Relaxed structures: Fm-3m Cu(111) on P-3m1 MgO2H2(0001)

13 cells of Cu(111) on 9 of MgO2H2(0001), with [4-1-3] along [11-20]; the film is strained by +2.9% and +2.9% in the plane and −1.9% along its normal. The learned potential PET-MAD placed the film on the substrate, for up to three pairs of terminations. DFT then relaxed up to 6 Å on each side of the interface, with the rest of the substrate held and the rest of the film rigid, and the same atoms of each slab alone.

The interface (Cu78H72Mg36O72), relaxed in r2SCAN+rVV10:
258
Lattice="9.3592 0 0 -4.6796 8.1053 0 0 0 43.2" pbc="T T F"
H 1.571 0.891 6.678
H 4.691 0.891 6.678
H 7.81 0.891 6.678
H 0.011 3.593 6.678
H 3.131 3.593 6.678
H 6.251 3.593 6.678
H -1.549 6.295 6.678
H 1.571 6.295 6.678
H 4.691 6.295 6.678
O 1.565 0.896 7.633
O 4.685 0.896 7.633
O 7.804 0.896 7.633
O 0.005 3.598 7.633
O 3.125 3.598 7.633
O 6.244 3.598 7.633
O -1.555 6.3 7.633
O 1.565 6.3 7.633
O 4.685 6.3 7.633
Mg -1.555 2.698 8.657
Mg 1.565 2.698 8.657
Mg 4.684 2.698 8.657
Mg -3.115 5.399 8.657
Mg 0.005 5.399 8.657
Mg 3.124 5.399 8.657
Mg -4.675 8.101 8.657
Mg -1.555 8.101 8.657
Mg 1.565 8.101 8.657
O 0.007 1.796 9.703
O 3.126 1.796 9.703
O 6.246 1.796 9.703
O -1.553 4.498 9.703
O 1.567 4.498 9.703
O 4.686 4.498 9.703
O -3.113 7.2 9.703
O 0.007 7.2 9.703
O 3.126 7.2 9.703
H 0.002 1.798 10.662
H 3.122 1.798 10.662
H 6.242 1.798 10.662
H -1.558 4.5 10.662
H 1.562 4.5 10.662
H 4.682 4.5 10.662
H -3.118 7.202 10.662
H 0.002 7.202 10.662
H 3.122 7.202 10.662
H 1.56 0.901 11.283
H 4.68 0.901 11.283
H 7.799 0.901 11.283
H 0 3.602 11.283
H 3.12 3.602 11.283
H 6.239 3.602 11.283
H -1.56 6.304 11.283
H 1.56 6.304 11.283
H 4.68 6.304 11.283
O 1.56 0.901 12.248
O 4.68 0.901 12.248
O 7.799 0.901 12.248
O 0 3.602 12.248
O 3.12 3.602 12.248
O 6.239 3.602 12.248
O -1.56 6.304 12.248
O 1.56 6.304 12.248
O 4.68 6.304 12.248
Mg 0 0 13.286
Mg 3.12 0 13.286
Mg 6.239 0 13.286
Mg -1.56 2.702 13.286
Mg 1.56 2.702 13.286
Mg 4.68 2.702 13.286
Mg -3.12 5.404 13.286
Mg 0 5.404 13.286
Mg 3.12 5.404 13.286
O 0 1.801 14.324
O 3.12 1.801 14.324
O 6.239 1.801 14.324
O -1.56 4.503 14.324
O 1.56 4.503 14.324
O 4.68 4.503 14.324
O -3.12 7.205 14.324
O 0 7.205 14.324
O 3.12 7.205 14.324
H 0 1.801 15.288
H 3.12 1.801 15.288
H 6.239 1.801 15.288
H -1.56 4.503 15.288
H 1.56 4.503 15.288
H 4.68 4.503 15.288
H -3.12 7.205 15.288
H 0 7.205 15.288
H 3.12 7.205 15.288
H 1.56 0.901 15.857
H 4.68 0.901 15.857
H 7.799 0.901 15.857
H 0 3.602 15.857
H 3.12 3.602 15.857
H 6.239 3.602 15.857
H -1.56 6.304 15.857
H 1.56 6.304 15.857
H 4.68 6.304 15.857
O 1.56 0.901 16.822
O 4.68 0.901 16.822
O 7.799 0.901 16.822
O 0 3.602 16.822
O 3.12 3.602 16.822
O 6.239 3.602 16.822
O -1.56 6.304 16.822
O 1.56 6.304 16.822
O 4.68 6.304 16.822
Mg 0 0 17.859
Mg 3.12 0 17.859
Mg 6.239 0 17.859
Mg -1.56 2.702 17.859
Mg 1.56 2.702 17.859
Mg 4.68 2.702 17.859
Mg -3.12 5.404 17.859
Mg 0 5.404 17.859
Mg 3.12 5.404 17.859
O 0 1.801 18.897
O 3.12 1.801 18.897
O 6.239 1.801 18.897
O -1.56 4.503 18.897
O 1.56 4.503 18.897
O 4.68 4.503 18.897
O -3.12 7.205 18.897
O 0 7.205 18.897
O 3.12 7.205 18.897
H -0.002 1.796 19.858
H 3.111 1.81 19.858
H 6.231 1.794 19.858
H -1.555 4.502 19.858
H 1.554 4.509 19.858
H 4.689 4.494 19.858
H -3.129 7.205 19.858
H 0.004 7.202 19.858
H 3.128 7.216 19.858
H 1.548 0.904 20.467
H 4.665 0.908 20.469
H 7.796 0.912 20.466
H 0.004 3.586 20.467
H 3.115 3.616 20.489
H 6.25 3.583 20.472
H -1.568 6.305 20.457
H 1.583 6.313 20.469
H 4.666 6.293 20.474
O 1.552 0.902 21.428
O 4.675 0.902 21.43
O 7.799 0.901 21.427
O 0 3.599 21.428
O 3.116 3.604 21.45
O 6.24 3.593 21.433
O -1.562 6.302 21.418
O 1.566 6.308 21.43
O 4.678 6.303 21.435
Mg 0 0 22.473
Mg 1.554 2.705 22.485
Mg 4.675 2.697 22.491
Mg 7.797 2.699 22.478
Mg -3.117 5.401 22.467
Mg -0.001 5.405 22.454
Mg 3.122 5.406 22.499
Mg -1.564 8.103 22.461
Mg 1.558 8.104 22.467
O -0.004 1.798 23.506
O 3.109 1.79 23.499
O 6.239 1.795 23.503
O -1.555 4.505 23.494
O 1.549 4.511 23.5
O 4.69 4.502 23.492
O -3.118 7.202 23.495
O -0.004 7.203 23.492
O 3.117 7.215 23.504
H 4.798 4.47 24.447
H 2.99 1.742 24.452
H 6.23 1.688 24.46
H -0.045 1.813 24.468
H -1.507 4.487 24.455
H 1.484 4.629 24.453
H -3.067 7.19 24.456
H -0.033 7.2 24.454
H 3.176 7.286 24.462
Cu 5.505 0.19 26.568
Cu 8.015 0.814 26.562
Cu 1.19 1.426 26.567
Cu 3.721 2.062 26.584
Cu 6.223 2.703 26.573
Cu -0.618 3.305 26.565
Cu 1.905 3.909 26.582
Cu 4.406 4.559 26.607
Cu -2.432 5.19 26.572
Cu 0.095 5.79 26.569
Cu 2.604 6.41 26.574
Cu 5.124 7.047 26.57
Cu -1.694 7.673 26.568
Cu 6.58 1.221 28.548
Cu -0.257 1.838 28.545
Cu 3.694 7.451 28.548
Cu -3.139 8.071 28.549
Cu 4.064 0.59 28.555
Cu 2.264 2.455 28.556
Cu 4.785 3.087 28.564
Cu -2.055 3.716 28.551
Cu 0.461 4.331 28.552
Cu 2.971 4.957 28.564
Cu 5.5 5.587 28.561
Cu -1.339 6.205 28.552
Cu 1.175 6.828 28.552
Cu 0.114 0.385 30.55
Cu 7.675 2.256 30.55
Cu 2.634 1.006 30.554
Cu 5.155 1.631 30.555
Cu 0.834 2.878 30.552
Cu 3.353 3.502 30.557
Cu 5.876 4.127 30.556
Cu -0.965 4.75 30.553
Cu 1.55 5.374 30.557
Cu 4.072 5.998 30.556
Cu -2.765 6.621 30.555
Cu -0.246 7.243 30.555
Cu 2.273 7.868 30.551
Cu 5.528 0.193 32.562
Cu 8.048 0.817 32.562
Cu 1.209 1.44 32.562
Cu 3.728 2.064 32.562
Cu 6.248 2.687 32.562
Cu -0.591 3.311 32.562
Cu 1.929 3.934 32.562
Cu 4.448 4.558 32.562
Cu -2.391 5.181 32.562
Cu 0.129 5.805 32.562
Cu 2.648 6.428 32.562
Cu 5.168 7.052 32.562
Cu -1.671 7.675 32.562
Cu 4.093 0.603 34.56
Cu 6.612 1.227 34.56
Cu -0.227 1.85 34.56
Cu 2.293 2.474 34.56
Cu 4.812 3.097 34.56
Cu -2.027 3.72 34.56
Cu 0.493 4.344 34.56
Cu 3.013 4.968 34.56
Cu 5.532 5.591 34.56
Cu -1.307 6.215 34.56
Cu 1.213 6.838 34.56
Cu 3.733 7.462 34.56
Cu -3.107 8.085 34.56
Cu 0.133 0.396 36.544
Cu 2.653 1.02 36.544
Cu 5.172 1.643 36.544
Cu 7.692 2.267 36.544
Cu 0.853 2.89 36.544
Cu 3.373 3.514 36.544
Cu 5.892 4.137 36.544
Cu -0.947 4.761 36.544
Cu 1.573 5.384 36.544
Cu 4.092 6.008 36.544
Cu -2.747 6.631 36.544
Cu -0.227 7.255 36.544
Cu 2.293 7.878 36.544

The strained slab of Fm-3m Cu(111) alone (Cu78), relaxed in r2SCAN+rVV10:
78
Lattice="9.3592 0 0 -4.6796 8.1053 0 0 0 23.04" pbc="T T F"
Cu 5.506 0.179 6.54
Cu 8.026 0.802 6.54
Cu 1.186 1.426 6.54
Cu 3.706 2.049 6.54
Cu 6.226 2.673 6.54
Cu -0.614 3.296 6.54
Cu 1.906 3.92 6.54
Cu 4.426 4.543 6.54
Cu -2.413 5.167 6.54
Cu 0.106 5.79 6.54
Cu 2.626 6.414 6.54
Cu 5.146 7.037 6.54
Cu -1.694 7.661 6.54
Cu 4.066 0.595 8.524
Cu 6.585 1.219 8.524
Cu -0.254 1.842 8.524
Cu 2.266 2.466 8.524
Cu 4.785 3.089 8.524
Cu -2.054 3.713 8.524
Cu 0.466 4.336 8.524
Cu 2.986 4.96 8.524
Cu 5.505 5.583 8.524
Cu -1.334 6.207 8.524
Cu 1.186 6.83 8.524
Cu 3.705 7.454 8.524
Cu -3.134 8.077 8.524
Cu 0.105 0.39 10.52
Cu 2.625 1.013 10.52
Cu 5.144 1.637 10.52
Cu 7.664 2.26 10.52
Cu 0.825 2.884 10.52
Cu 3.345 3.507 10.52
Cu 5.864 4.131 10.52
Cu -0.975 4.754 10.52
Cu 1.545 5.377 10.52
Cu 4.064 6.001 10.52
Cu -2.775 6.624 10.52
Cu -0.255 7.248 10.52
Cu 2.265 7.871 10.52
Cu 5.504 0.184 12.517
Cu 8.024 0.807 12.517
Cu 1.184 1.431 12.517
Cu 3.704 2.054 12.517
Cu 6.224 2.678 12.517
Cu -0.615 3.301 12.517
Cu 1.904 3.925 12.517
Cu 4.424 4.548 12.517
Cu -2.415 5.172 12.517
Cu 0.105 5.795 12.517
Cu 2.624 6.419 12.517
Cu 5.144 7.042 12.517
Cu -1.695 7.666 12.517
Cu 4.068 0.594 14.515
Cu 6.588 1.217 14.515
Cu -0.251 1.841 14.515
Cu 2.268 2.464 14.515
Cu 4.788 3.088 14.515
Cu -2.051 3.711 14.515
Cu 0.469 4.335 14.515
Cu 2.988 4.958 14.515
Cu 5.508 5.582 14.515
Cu -1.331 6.205 14.515
Cu 1.188 6.829 14.515
Cu 3.708 7.452 14.515
Cu -3.131 8.076 14.515
Cu 0.109 0.387 16.5
Cu 2.628 1.01 16.5
Cu 5.148 1.634 16.5
Cu 7.668 2.257 16.5
Cu 0.828 2.881 16.5
Cu 3.348 3.504 16.5
Cu 5.868 4.128 16.5
Cu -0.971 4.751 16.5
Cu 1.549 5.375 16.5
Cu 4.068 5.998 16.5
Cu -2.771 6.622 16.5
Cu -0.251 7.245 16.5
Cu 2.268 7.869 16.5
